Relaxed surfaces of HfTa2C2 (Fddd)

Miller indices refer to the conventional cell with roughly a = 8.9 Å, b = 6.3 Å, c = 18.9 Å. A slab's termination, or an adsorbate's site, needn't be the most stable one. Unless it was free, the lattice is the bulk crystal's, which may come from another functional.

A (013) slab (40 C, 20 Hf and 40 Ta atoms), relaxed in r2SCAN:
100
Lattice="9.1365 0 0 0 13.297 0 0 0 23.9507" pbc="T T F"
C 3.427 3.268 7.402
C 7.996 3.311 7.401
C 5.726 5.539 7.414
C 1.141 9.916 7.402
C 5.709 9.959 7.401
C 7.979 12.187 7.414
C 1.156 1.049 7.484
Hf 1.163 3.317 7.547
Hf 5.702 3.317 7.481
C 3.412 7.697 7.484
Hf 3.405 9.965 7.547
Hf 8.002 9.965 7.481
Ta 7.828 5.41 7.641
Ta 5.877 12.058 7.641
Ta 8.149 1.103 7.675
Ta 3.284 1.155 7.686
Ta 1.284 7.804 7.686
Ta 5.556 7.751 7.675
Ta 3.614 5.44 7.811
Ta 0.954 12.089 7.811
Hf 5.723 1.11 9.749
Ta 3.331 3.273 9.745
Ta 8.082 3.29 9.728
C 7.98 5.52 9.741
Hf 7.981 7.758 9.749
Ta 1.237 9.921 9.745
Ta 5.622 9.938 9.728
C 5.725 12.169 9.741
Hf 1.132 1.11 9.82
C 3.429 1.095 9.761
C 7.998 1.081 9.757
C 1.141 3.323 9.77
Ta 1.043 5.543 9.812
Ta 5.763 5.533 9.786
C 1.139 7.743 9.761
C 5.706 7.73 9.757
Hf 3.437 7.758 9.82
C 3.427 9.972 9.77
Ta 3.526 12.191 9.812
Ta 7.941 12.181 9.786
Ta 3.53 1.076 11.913
Ta 7.887 1.053 11.946
Hf 7.989 5.522 11.949
Ta 1.038 7.725 11.913
Ta 5.818 7.702 11.946
Hf 5.716 12.171 11.949
C 5.711 1.107 11.974
C 3.426 3.316 11.977
Ta 5.606 3.346 12.037
Ta 1.249 3.369 12.005
C 1.139 5.527 11.972
Hf 3.421 5.549 12.002
C 5.707 5.544 11.979
C 7.994 7.755 11.974
C 1.143 9.964 11.977
Ta 3.319 10.018 12.005
Ta 8.099 9.995 12.037
Hf 1.147 12.197 12.002
C 3.429 12.175 11.972
C 7.998 12.193 11.979
Hf 8.005 3.313 14.13
Ta 5.611 5.528 14.139
Hf 5.7 9.961 14.13
Ta 8.094 12.177 14.139
Ta 1.054 1.133 14.223
Ta 5.805 1.15 14.206
C 7.996 1.099 14.181
C 1.138 3.341 14.194
Hf 3.413 3.313 14.202
C 5.707 3.328 14.19
Ta 1.195 5.538 14.165
C 3.411 5.551 14.21
C 5.709 7.748 14.181
Ta 3.514 7.781 14.223
Ta 7.9 7.798 14.206
Hf 1.155 9.961 14.202
C 3.43 9.99 14.194
C 7.998 9.976 14.19
C 1.157 12.199 14.21
Ta 3.373 12.186 14.165
Ta 8.182 5.631 16.14
Ta 5.523 12.279 16.14
Ta 0.987 3.319 16.276
Ta 5.852 3.267 16.265
Ta 3.259 5.661 16.31
Ta 7.853 9.915 16.265
Ta 3.581 9.968 16.276
Ta 1.309 12.31 16.31
Hf 7.974 1.106 16.404
Hf 5.731 7.754 16.404
C 1.141 1.112 16.55
Hf 3.434 1.106 16.469
C 5.71 1.155 16.549
C 7.98 3.373 16.467
C 1.157 5.532 16.536
Hf 1.134 7.754 16.469
C 3.427 7.76 16.55
C 7.995 7.803 16.549
C 5.725 10.022 16.467
C 3.411 12.181 16.536

A (100) slab (24 C, 12 Hf and 24 Ta atoms), relaxed in r2SCAN:
60
Lattice="6.2613 0 0 -3.1306 9.4129 0 0 0 26.6298" pbc="T T F"
C 5.472 0.765 7.517
C -0.777 3.942 7.517
C 2.336 7.048 7.497
C -0.771 7.072 7.497
Hf 0.742 2.333 7.624
Hf 3.953 2.373 7.624
Ta 3.979 5.586 7.735
Ta -2.414 8.534 7.735
Ta 0.738 5.563 7.78
Ta 0.827 8.556 7.78
Ta 5.46 0.839 9.811
Ta -0.764 3.868 9.811
C 3.91 2.344 9.861
C 0.786 2.363 9.861
C 0.786 5.481 9.909
Hf -0.802 7.035 9.901
Hf 2.368 7.085 9.901
C 0.779 8.638 9.909
Ta 2.346 0.823 9.961
Ta 2.35 3.883 9.961
Hf 3.914 2.347 12.148
Hf 0.782 2.359 12.148
Ta 0.795 5.539 12.062
Ta 0.77 8.58 12.062
C 2.339 0.772 12.163
C 2.357 3.934 12.163
C 2.342 7.041 12.192
C -0.777 7.078 12.192
Ta 3.906 5.541 12.297
Ta -2.341 8.578 12.297
Ta 2.341 0.835 14.333
Ta 2.355 3.872 14.333
C 0.777 2.335 14.438
C 3.919 2.372 14.438
C 3.904 5.479 14.467
Hf -0.782 7.054 14.482
Hf 2.347 7.065 14.482
C -2.339 8.641 14.467
Ta 5.491 0.833 14.568
Ta -0.795 3.874 14.568
C 5.482 0.775 16.721
Hf 3.894 2.328 16.729
Hf 0.802 2.378 16.729
C -0.786 3.931 16.721
Ta 3.912 5.53 16.669
Ta -2.346 8.59 16.669
Ta 0.764 5.545 16.819
C -0.786 7.05 16.769
C 2.351 7.069 16.769
Ta 0.801 8.574 16.819
Ta 5.434 0.857 18.849
Ta -0.738 3.85 18.849
Ta 2.414 0.879 18.895
Ta 2.282 3.827 18.895
Hf 2.308 7.04 19.006
Hf -0.742 7.08 19.006
C 0.771 2.341 19.133
C 3.925 2.365 19.133
C 0.777 5.471 19.113
C 0.789 8.648 19.113

A (012) slab (32 C, 16 Hf and 32 Ta atoms), relaxed in r2SCAN:
80
Lattice="9.1365 0 0 4.5683 11.3051 0 0 0 25.0652" pbc="T T F"
C 8.012 6.834 7.53
Ta 5.965 6.814 7.635
C 5.736 4.835 7.873
C 10.283 4.768 7.882
Ta 10.081 6.869 7.883
Hf 8.025 4.703 7.984
Hf 3.423 4.922 8.007
C 3.437 2.724 8.421
Ta 1.322 2.772 8.615
Ta 5.562 2.82 8.618
C 5.77 0.678 8.755
Ta 7.87 0.661 8.984
C 12.615 9.883 9.115
Ta 3.651 0.643 9.167
C 8.036 9.839 9.165
Hf 10.325 9.823 9.185
Hf 5.771 9.923 9.234
C 5.737 7.653 9.547
Ta 3.53 7.732 9.621
Ta 7.962 7.736 9.573
Ta 10.391 5.338 10.134
C 3.442 5.433 10.145
Ta 5.626 5.412 10.176
C 5.712 3.243 10.663
C 10.295 3.232 10.653
Hf 3.455 3.274 10.722
Hf 7.987 3.251 10.655
Ta 1.053 1.115 11.142
Ta 5.775 1.073 11.113
C 7.991 1.064 11.067
C 5.737 10.238 11.416
Ta 12.673 10.186 11.381
Ta 7.929 10.189 11.462
Hf 5.724 8.045 11.751
C 3.425 8.053 11.776
C 8.016 8.058 11.783
Hf 10.286 8.102 11.802
Ta 8.092 5.921 12.303
C 10.276 5.888 12.256
Ta 3.316 5.974 12.265
Ta 5.821 3.598 12.8
C 7.997 3.683 12.81
Ta 10.181 3.65 12.762
C 1.12 1.513 13.282
Hf 3.413 1.527 13.314
C 5.712 1.518 13.289
Hf 7.987 1.469 13.263
C 7.968 10.638 13.65
Ta 5.776 10.688 13.604
Ta 10.169 10.69 13.684
Ta 8.083 8.456 13.923
C 10.282 8.508 13.998
Ta 12.498 8.498 13.953
Hf 5.682 6.297 14.344
C 3.425 6.328 14.402
C 7.978 6.339 14.412
Hf 10.286 6.32 14.41
C 5.694 4.139 14.921
Ta 3.51 4.16 14.89
Ta 7.882 4.234 14.931
Ta 5.606 1.84 15.444
Ta 1.174 1.835 15.492
C 3.399 1.918 15.518
Hf 7.934 10.953 15.831
Ta 5.485 8.928 15.898
C 5.669 11.038 15.9
Hf 12.516 11.053 15.88
C 10.226 10.994 15.951
Ta 10.403 8.91 16.081
C 12.504 8.894 16.311
Ta 3.575 6.751 16.447
Ta 7.814 6.8 16.45
C 5.699 6.847 16.644
Hf 5.714 4.649 17.058
Hf 10.248 4.868 17.081
Ta 8.192 2.702 17.182
C 3.401 4.736 17.192
C 7.99 4.803 17.183
Ta 3.171 2.757 17.43
C 1.124 2.737 17.535

A (311) slab (32 C, 16 Hf and 32 Ta atoms), relaxed in r2SCAN:
80
Lattice="9.9198 0 0 2.964 10.0145 0 0 0 25.8862" pbc="T T F"
Ta 11.851 7.883 7.702
C 10.024 6.973 7.866
Hf 4.998 7.147 7.963
Ta 4.837 1.592 8.269
C 2.991 6.218 8.284
C 3.04 0.67 8.512
Ta 8.1 6.233 8.511
Hf 7.909 0.88 8.576
C 5.992 5.411 8.729
Ta 10.9 5.407 8.942
C 5.933 0.012 9.003
C 8.94 4.417 9.123
Ta 4.063 9.945 9.099
Hf 4.021 4.512 9.2
C 11.88 9.106 9.405
Ta 6.954 9.091 9.56
Ta 6.99 3.724 9.705
Hf 9.865 8.207 9.833
C 4.963 8.193 9.891
Ta 9.833 2.798 10.236
Ta 3.017 7.283 10.331
C 7.937 1.845 10.542
Hf 3.01 1.889 10.483
Ta 5.898 6.387 10.767
Ta 5.993 0.918 11.003
C 0.992 0.977 10.968
C 3.989 5.529 11.242
Hf 8.915 5.546 11.27
Ta 8.891 0.025 11.351
C 3.985 0.098 11.489
C 6.922 4.654 11.709
Ta 2.016 4.687 11.789
Hf 4.958 9.224 11.907
C 9.901 9.221 11.931
C 9.922 3.742 12.157
Ta 4.915 3.845 12.217
Ta 7.988 8.377 12.474
C 2.96 2.883 12.571
Hf 7.92 2.872 12.596
Ta 1.052 1.943 12.932
Ta 10.843 7.512 12.954
Hf 3.975 6.583 13.29
C 8.936 6.572 13.315
Ta 3.908 1.078 13.412
Ta 6.981 5.61 13.669
C 1.974 5.713 13.729
C 1.995 0.234 13.955
Hf 6.938 0.23 13.979
Ta 9.879 4.767 14.097
C 4.974 4.801 14.177
C 7.911 9.357 14.397
Ta 3.005 9.43 14.535
Hf 2.981 3.909 14.617
C 7.907 3.926 14.645
Ta 5.903 8.537 14.884
C 10.903 8.478 14.918
Ta 5.998 3.068 15.119
C 3.958 7.609 15.344
Hf 8.886 7.565 15.403
Ta 8.879 2.172 15.556
Ta 2.063 6.657 15.65
C 6.933 1.262 15.996
Hf 2.03 1.248 16.053
Ta 4.905 5.731 16.181
Ta 4.942 0.364 16.327
C 9.936 0.348 16.482
Hf 7.875 4.943 16.686
C 2.956 5.038 16.763
Ta 10.797 9.524 16.788
Ta 10.915 4.048 16.944
C 5.963 9.443 16.883
C 5.904 4.044 17.158
Hf 3.987 8.575 17.311
Ta 3.795 3.222 17.375
C 8.856 8.784 17.375
C 8.905 3.237 17.602
Ta 7.059 7.863 17.617
Hf 6.898 2.308 17.923
C 1.872 2.482 18.021
Ta 9.964 1.572 18.185
